Relaxed structures: F-43m AlSb(111)B on P-3c1 Mg4Nb2O9(0001)

4 cells of AlSb(111)B on 3 of Mg4Nb2O9(0001), with [10-1] along [1-100]; the film is strained by +2.1% and +2.1% in the plane and −1.1% along its normal. The learned potential PET-MAD placed the film on the substrate, for up to three pairs of terminations. DFT then relaxed up to 6 Å on each side of the interface, with the rest of the substrate held and the rest of the film rigid, and the same atoms of each slab alone.

The interface (28 Al, 36 Mg, 18 Nb, 81 O and 28 Sb atoms), relaxed in r2SCAN+rVV10:
191
Lattice="0 8.899 0 -7.7067 -4.4495 0 0 0 57.6" pbc="T T F"
Mg -5.14 2.964 7.006
Mg -0.002 2.964 7.006
Mg -2.571 7.414 7.006
O -5.865 -1.524 7.355
O -3.459 0.128 7.354
O -6.092 1.386 7.351
O -0.954 1.386 7.351
O -3.296 2.925 7.355
O -6.028 4.578 7.354
O -0.89 4.578 7.354
O -3.523 5.835 7.351
O -0.728 7.375 7.355
Nb -5.139 -0.003 8.169
Nb -2.571 4.447 8.169
Nb -0.002 8.896 8.169
Mg -2.57 1.481 8.74
Mg -5.139 5.93 8.74
Mg -0.001 5.93 8.74
O -6.963 -3.145 9.667
O -4.383 -1.299 9.67
O -6.643 -0.008 9.669
O -1.505 -0.008 9.669
O -4.394 1.305 9.667
O -6.952 3.15 9.67
O -1.814 3.15 9.67
O -4.074 4.442 9.669
O -1.825 5.754 9.667
Mg -2.57 -1.484 10.534
Mg -5.139 2.966 10.534
Mg -0.001 2.966 10.534
Nb -5.138 0 11.177
Nb 0 0 11.177
Nb -2.569 4.449 11.177
O -6.107 -1.422 11.989
O -3.422 -0.128 11.989
O -5.885 1.55 11.989
O -0.747 1.55 11.989
O -3.538 3.028 11.989
O -5.991 4.321 11.989
O -0.853 4.321 11.989
O -3.316 5.999 11.989
O -0.969 7.477 11.989
Mg -5.138 -2.966 12.937
Mg -2.569 1.483 12.937
Mg 0 5.933 12.937
Mg -2.569 -1.483 13.393
Mg -5.138 2.966 13.393
Mg 0 2.966 13.393
O -6.738 -3.028 14.342
O -4.391 -1.55 14.342
O -6.853 0.128 14.342
O -1.716 0.128 14.342
O -4.169 1.422 14.342
O -6.96 2.9 14.342
O -1.822 2.9 14.342
O -4.285 4.578 14.342
O -1.6 5.871 14.342
Nb -5.138 0 15.142
Nb 0 0 15.142
Nb -2.569 4.449 15.142
Mg -5.138 -2.966 15.833
Mg -2.569 1.483 15.833
Mg 0 5.933 15.833
O -5.883 -1.291 16.65
O -3.647 0 16.65
O -5.883 1.291 16.65
O -0.746 1.291 16.65
O -3.314 3.158 16.65
O -6.216 4.449 16.65
O -1.078 4.449 16.65
O -3.314 5.741 16.65
O -0.746 7.608 16.65
Mg -2.569 -1.483 17.467
Mg -5.138 2.966 17.467
Mg 0 2.966 17.467
Nb -5.138 0 18.159
Nb 0 0 18.159
Nb -2.569 4.449 18.159
O -6.96 -2.9 18.958
O -4.169 -1.422 18.958
O -6.853 -0.128 18.958
O -1.716 -0.128 18.958
O -4.391 1.55 18.958
O -6.738 3.028 18.958
O -1.6 3.028 18.958
O -4.285 4.321 18.958
O -1.822 5.999 18.958
Mg -5.138 -2.966 19.907
Mg -2.569 1.483 19.907
Mg 0 5.933 19.907
Mg -2.569 -1.483 20.363
Mg -5.138 2.966 20.363
Mg 0 2.966 20.363
O -5.885 -1.55 21.312
O -3.422 0.128 21.312
O -6.107 1.422 21.312
O -0.969 1.422 21.312
O -3.316 2.9 21.312
O -5.991 4.578 21.312
O -0.853 4.578 21.312
O -3.538 5.871 21.312
O -0.747 7.349 21.312
Nb -5.142 -0.004 22.116
Nb -0.001 0.005 22.115
Nb -2.564 4.448 22.116
Mg -5.12 -2.935 22.804
Mg -2.551 1.452 22.804
Mg -0.036 5.933 22.804
O -6.927 -3.176 23.624
O -4.373 -1.257 23.636
O -6.631 0.039 23.624
O -1.472 -0.034 23.636
O -4.381 1.303 23.608
O -6.958 3.143 23.608
O -1.857 3.137 23.625
O -4.075 4.454 23.608
O -1.863 5.741 23.636
Mg -5.139 2.967 24.172
Mg 0 2.967 24.535
Mg -2.569 -1.483 24.623
Nb -5.142 0.02 25.135
Nb -7.688 4.444 25.134
Nb -2.584 4.436 25.135
O -6.066 -1.406 25.818
O -0.754 1.507 25.818
O -0.887 4.35 25.818
O -3.476 -0.047 25.923
O -3.359 5.912 25.923
O -0.872 7.484 25.923
O -5.939 1.599 26.105
O -3.553 2.957 26.107
O -5.922 4.343 26.103
Mg -5.107 -2.758 26.819
Mg -2.404 1.35 26.82
Mg -0.198 5.858 26.822
Al -5.138 2.967 26.963
Sb -5.158 -1.553 29.375
Sb -1.336 0.793 29.378
Sb -1.215 5.208 29.379
Sb -5.142 2.969 29.564
Al -7.706 -1.483 30.306
Al -3.841 0.642 30.306
Al -3.771 5.258 30.306
Al -0.101 7.456 30.308
Sb -7.7 -1.469 32.977
Sb -3.864 0.749 32.974
Sb -7.699 2.998 32.975
Sb -3.833 5.195 32.975
Al -6.415 -3.692 33.82
Al -2.562 -1.467 33.82
Al -6.415 0.758 33.82
Al -2.562 2.983 33.82
Sb -6.415 -3.692 36.496
Sb -2.562 -1.468 36.496
Sb -6.415 0.757 36.496
Sb -2.562 2.982 36.496
Al -5.131 -1.467 37.341
Al -1.277 0.758 37.341
Al -5.131 2.982 37.341
Al -1.277 5.207 37.341
Sb -5.131 -1.468 40.016
Sb -1.278 0.757 40.016
Sb -5.131 2.982 40.016
Sb -1.278 5.207 40.016
Al -7.699 -1.467 40.862
Al -3.846 0.758 40.862
Al -7.7 2.982 40.862
Al -3.846 5.207 40.862
Sb -7.7 -1.468 43.537
Sb -3.847 0.757 43.537
Sb -7.7 2.982 43.537
Sb -3.847 5.207 43.537
Al -6.415 -3.692 44.382
Al -2.562 -1.467 44.382
Al -6.415 0.758 44.382
Al -2.562 2.983 44.382
Sb -2.573 -1.443 47.044
Sb -6.4 0.768 47.044
Sb -2.57 2.98 47.044
Sb -6.418 -3.682 47.053
Al -1.278 5.219 47.814
Al -5.135 -1.46 47.96
Al -1.275 0.768 47.96
Al -5.132 2.996 47.957
Sb -1.272 5.216 50.526
Al -7.599 -1.619 50.613
Sb -4.994 -1.237 50.65
Sb -4.992 2.764 50.647
Al -7.595 3.153 50.614
Al -4.027 5.211 50.609
Sb -1.528 0.768 50.652

The strained slab of F-43m AlSb(111)B alone (28 Al and 28 Sb atoms), relaxed in r2SCAN+rVV10:
56
Lattice="0 8.899 0 -7.7067 -4.4495 0 0 0 35.84" pbc="T T F"
Al -3.856 0.739 6.649
Sb -1.289 5.181 7.452
Sb -5.071 -1.369 7.945
Sb -1.41 0.735 7.925
Sb -5.079 2.855 7.929
Al -0.085 3.117 8.623
Al -3.677 5.193 8.622
Al -0.095 7.25 8.624
Al -3.844 0.755 9.238
Sb -7.702 -1.495 11.354
Sb -7.702 2.973 11.356
Sb -3.865 5.189 11.354
Sb -3.853 0.74 11.774
Al -6.422 -3.708 12.288
Al -2.568 -1.483 12.288
Al -6.422 0.741 12.288
Al -2.568 2.966 12.288
Sb -6.422 0.741 14.963
Sb -2.569 2.965 14.963
Sb -6.422 5.19 14.963
Sb -2.569 7.415 14.963
Al -5.137 -1.484 15.809
Al -1.284 0.741 15.809
Al -5.137 2.966 15.809
Al -1.284 5.191 15.809
Sb -5.138 -1.484 18.484
Sb -1.284 0.741 18.484
Sb -5.138 2.965 18.484
Sb -1.284 5.19 18.484
Al -3.853 0.741 19.329
Al 0.001 2.966 19.329
Al -3.853 5.191 19.329
Al 0.001 7.415 19.329
Sb -3.853 0.74 22.005
Sb 0 2.965 22.005
Sb -3.853 5.19 22.005
Sb 0 7.415 22.005
Al -6.422 -3.708 22.85
Al -2.568 -1.483 22.85
Al -6.422 0.741 22.85
Al -2.568 2.966 22.85
Sb -6.425 -3.699 25.521
Sb -2.58 -1.459 25.511
Sb -6.407 0.751 25.512
Sb -2.576 2.963 25.511
Al -1.285 5.203 26.282
Al -5.141 -1.477 26.428
Al -1.282 0.751 26.428
Al -5.139 2.98 26.425
Sb -1.279 5.199 28.993
Al -7.606 -1.635 29.08
Sb -5 -1.254 29.118
Sb -1.534 0.751 29.12
Sb -4.998 2.747 29.114
Al -7.602 3.137 29.081
Al -4.034 5.194 29.077

The interface (28 Al, 36 Mg, 18 Nb, 81 O and 28 Sb atoms), relaxed in r2SCAN+rVV10:
191
Lattice="0 8.899 0 -7.7067 -4.4495 0 0 0 60.48" pbc="T T F"
Mg -5.14 2.964 6.886
Mg -0.002 2.964 6.886
Mg -2.571 7.414 6.886
O -5.865 -1.524 7.235
O -3.459 0.128 7.234
O -6.092 1.386 7.231
O -0.954 1.386 7.231
O -3.296 2.925 7.235
O -6.028 4.578 7.234
O -0.89 4.578 7.234
O -3.523 5.835 7.231
O -0.728 7.375 7.235
Nb -5.139 -0.003 8.049
Nb -2.571 4.447 8.049
Nb -0.002 8.896 8.049
Mg -2.57 1.481 8.62
Mg -5.139 5.93 8.62
Mg -0.001 5.93 8.62
O -6.963 -3.145 9.547
O -6.643 -0.008 9.548
O -1.505 -0.008 9.548
O -4.394 1.305 9.547
O -4.074 4.442 9.548
O -1.825 5.754 9.547
O -4.383 -1.299 9.55
O -6.952 3.15 9.55
O -1.814 3.15 9.55
Mg -2.57 -1.484 10.414
Mg -5.139 2.966 10.414
Mg -0.001 2.966 10.414
Nb -5.138 0 11.057
Nb 0 0 11.057
Nb -2.569 4.449 11.057
O -6.107 -1.422 11.869
O -3.422 -0.128 11.869
O -5.885 1.55 11.869
O -0.747 1.55 11.869
O -3.538 3.028 11.869
O -5.991 4.321 11.869
O -0.853 4.321 11.869
O -3.316 5.999 11.869
O -0.969 7.477 11.869
Mg -5.138 -2.966 12.817
Mg -2.569 1.483 12.817
Mg 0 5.933 12.817
Mg -2.569 -1.483 13.273
Mg -5.138 2.966 13.273
Mg 0 2.966 13.273
O -6.738 -3.028 14.222
O -4.391 -1.55 14.222
O -6.853 0.128 14.222
O -1.716 0.128 14.222
O -4.169 1.422 14.222
O -6.96 2.9 14.222
O -1.822 2.9 14.222
O -4.285 4.578 14.222
O -1.6 5.871 14.222
Nb -5.138 0 15.022
Nb 0 0 15.022
Nb -2.569 4.449 15.022
Mg -5.138 -2.966 15.713
Mg -2.569 1.483 15.713
Mg 0 5.933 15.713
O -5.883 -1.291 16.53
O -3.647 0 16.53
O -5.883 1.291 16.53
O -0.746 1.291 16.53
O -3.314 3.158 16.53
O -6.216 4.449 16.53
O -1.078 4.449 16.53
O -3.314 5.741 16.53
O -0.746 7.608 16.53
Mg -2.569 -1.483 17.347
Mg -5.138 2.966 17.347
Mg 0 2.966 17.347
Nb -5.138 0 18.039
Nb 0 0 18.039
Nb -2.569 4.449 18.039
O -6.96 -2.9 18.838
O -4.169 -1.422 18.838
O -6.853 -0.128 18.838
O -1.716 -0.128 18.838
O -4.391 1.55 18.838
O -6.738 3.028 18.838
O -1.6 3.028 18.838
O -4.285 4.321 18.838
O -1.822 5.999 18.838
Mg -5.138 -2.966 19.787
Mg -2.569 1.483 19.787
Mg 0 5.933 19.787
Mg -2.569 -1.483 20.243
Mg -5.138 2.966 20.243
Mg 0 2.966 20.243
O -5.885 -1.55 21.192
O -3.422 0.128 21.192
O -6.107 1.422 21.192
O -0.969 1.422 21.192
O -3.316 2.9 21.192
O -5.991 4.578 21.192
O -0.853 4.578 21.192
O -3.538 5.871 21.192
O -0.747 7.349 21.192
Nb -5.138 0 22.002
Nb 0 0 22.009
Nb -2.569 4.449 21.992
Mg -5.14 -2.966 22.653
Mg -7.704 1.485 22.653
Mg -2.568 1.48 22.653
O -6.951 -3.149 23.518
O -4.385 -1.307 23.508
O -6.645 0.001 23.508
O -1.504 0.004 23.518
O -4.383 1.305 23.508
O -6.958 3.144 23.518
O -1.813 3.144 23.503
O -4.076 4.447 23.502
O -1.816 5.756 23.503
Mg -7.706 -1.488 24.457
Mg -2.565 -1.481 24.457
Mg -5.141 2.967 24.457
Nb -5.137 -0.001 24.998
Nb 0.001 0 25.019
Nb -2.568 4.448 24.976
O -6.1 -1.377 25.826
O -3.464 -0.146 25.824
O -5.847 1.521 25.825
O -0.739 1.511 25.842
O -3.51 3.059 25.811
O -6.027 4.334 25.842
O -0.895 4.328 25.812
O -3.301 5.959 25.809
O -0.939 7.502 25.843
Mg -5.144 -2.945 26.233
Mg -7.684 1.478 26.228
Mg -2.583 1.466 26.231
Sb -3.867 2.339 28.921
Sb -0.086 4.357 28.916
Sb -3.742 6.632 28.919
Al -6.007 -1.577 30.118
Al -3.322 0.025 30.111
Al -6.065 1.541 30.105
Al -2.562 4.45 30.062
Sb -6.438 -2.255 32.662
Sb -2.532 -0.011 32.661
Sb -6.422 2.248 32.656
Sb -2.561 4.446 32.713
Al -5.13 -0.006 33.509
Al -1.29 2.231 33.516
Al -5.115 4.451 33.516
Al -1.275 6.656 33.515
Sb -5.124 0.006 36.19
Sb -1.27 2.231 36.19
Sb -5.124 4.455 36.19
Sb -1.27 6.68 36.19
Al -7.692 0.007 37.036
Al -3.839 2.231 37.036
Al -7.692 4.456 37.036
Al -3.839 6.681 37.036
Sb -7.692 0.006 39.711
Sb -3.839 2.231 39.711
Sb -7.692 4.455 39.711
Sb -3.839 6.68 39.711
Al -6.408 -2.218 40.556
Al -2.554 0.006 40.556
Al -6.408 2.231 40.556
Al -2.554 4.456 40.556
Sb -6.408 -2.219 43.231
Sb -2.555 0.006 43.231
Sb -6.408 2.231 43.231
Sb -2.555 4.455 43.231
Al -5.123 0.007 44.077
Al -1.27 2.231 44.077
Al -5.123 4.456 44.077
Al -1.27 6.681 44.077
Sb -5.124 0.006 46.752
Sb -1.27 2.231 46.752
Sb -5.124 4.455 46.752
Sb -1.27 6.68 46.752
Al -7.688 0.001 47.348
Al -7.683 4.454 47.584
Al -3.841 6.671 47.586
Al -3.854 2.258 47.775
Sb -7.627 -0.092 49.936
Sb -3.716 6.642 50.31
Sb -0.005 8.782 50.304
Al -6.353 -2.304 50.41
Al -2.637 0.158 50.628
Sb -3.953 2.444 50.63
Al -6.744 1.952 51.392
Al -2.125 4.633 51.407
Sb -0.72 5.775 53.384

The strained slab of F-43m AlSb(111)B alone (28 Al and 28 Sb atoms), relaxed in r2SCAN+rVV10:
56
Lattice="0 8.899 0 -7.7067 -4.4495 0 0 0 38.4" pbc="T T F"
Sb -3.802 2.269 6.972
Sb -0.07 4.417 6.973
Sb -3.809 6.572 6.974
Al -2.556 4.423 8.127
Al -6.052 -1.628 8.157
Al -3.276 -0.031 8.155
Al -6.056 1.575 8.156
Sb -6.428 -2.284 10.722
Sb -2.523 -0.029 10.721
Sb -6.426 2.225 10.723
Sb -2.557 4.421 10.777
Al -5.125 -0.029 11.561
Al -1.281 2.211 11.579
Al -5.108 4.421 11.58
Al -1.28 6.631 11.578
Sb -5.12 -0.033 14.254
Sb -1.266 2.192 14.254
Sb -5.12 4.417 14.254
Sb -1.266 6.641 14.254
Al -7.688 -0.032 15.1
Al -3.835 2.193 15.1
Al -7.688 4.417 15.1
Al -3.835 6.642 15.1
Sb -7.689 -0.033 17.775
Sb -3.835 2.192 17.775
Sb -7.689 4.417 17.775
Sb -3.835 6.641 17.775
Al -6.404 -2.257 18.62
Al -2.55 -0.032 18.62
Al -6.404 2.193 18.62
Al -2.55 4.417 18.62
Sb -6.404 -2.258 21.296
Sb -2.551 -0.033 21.296
Sb -6.404 2.192 21.296
Sb -2.551 4.417 21.296
Al -5.119 -0.032 22.141
Al -1.266 2.193 22.141
Al -5.119 4.417 22.141
Al -1.266 6.642 22.141
Sb -5.12 -0.033 24.816
Sb -1.266 2.192 24.816
Sb -5.12 4.417 24.816
Sb -1.266 6.641 24.816
Al -7.685 -0.037 25.412
Al -7.679 4.416 25.649
Al -3.837 6.632 25.65
Al -3.851 2.219 25.839
Sb -7.623 -0.131 28
Sb -3.713 6.603 28.374
Sb -0.001 8.743 28.369
Al -6.349 -2.342 28.474
Al -2.633 0.119 28.692
Sb -3.949 2.405 28.695
Al -6.74 1.913 29.456
Al -2.122 4.594 29.472
Sb -0.716 5.737 31.448
